Relaxed crystal structures

AgAlTe2 (I-42d), no spin, relaxed in r2SCAN+rVV10:
{"group": "I-42d", "cell": {"a": 6.346, "c": 12.01}, "sites": [["Ag", "4a", 0, 0, 0], ["Al", "4b", 0, 0, 0.5], ["Te", "8d", 0.2707, 0.25, 0.125]]}

Ag2HgSnTe2Se2 (P1), no spin, relaxed in r2SCAN+rVV10:
{"group": "P1", "cell": {"a": 6.293, "b": 6.25, "c": 7.583, "alpha": 66.35, "beta": 65.11, "gamma": 89.89}, "sites": [["Ag", "1a", 0.98, 0, 0], ["Ag", "1a", 0.746, 0.3185, 0.497], ["Hg", "1a", 0.2292, 0.7652, 0.5039], ["Sn", "1a", 0.5104, 0.5148, 0.0001], ["Te", "1a", 0.1049, 0.1554, 0.2478], ["Te", "1a", 0.3925, 0.9035, 0.741], ["Se", "1a", 0.6082, 0.6435, 0.2445], ["Se", "1a", 0.865, 0.3872, 0.7633]]}
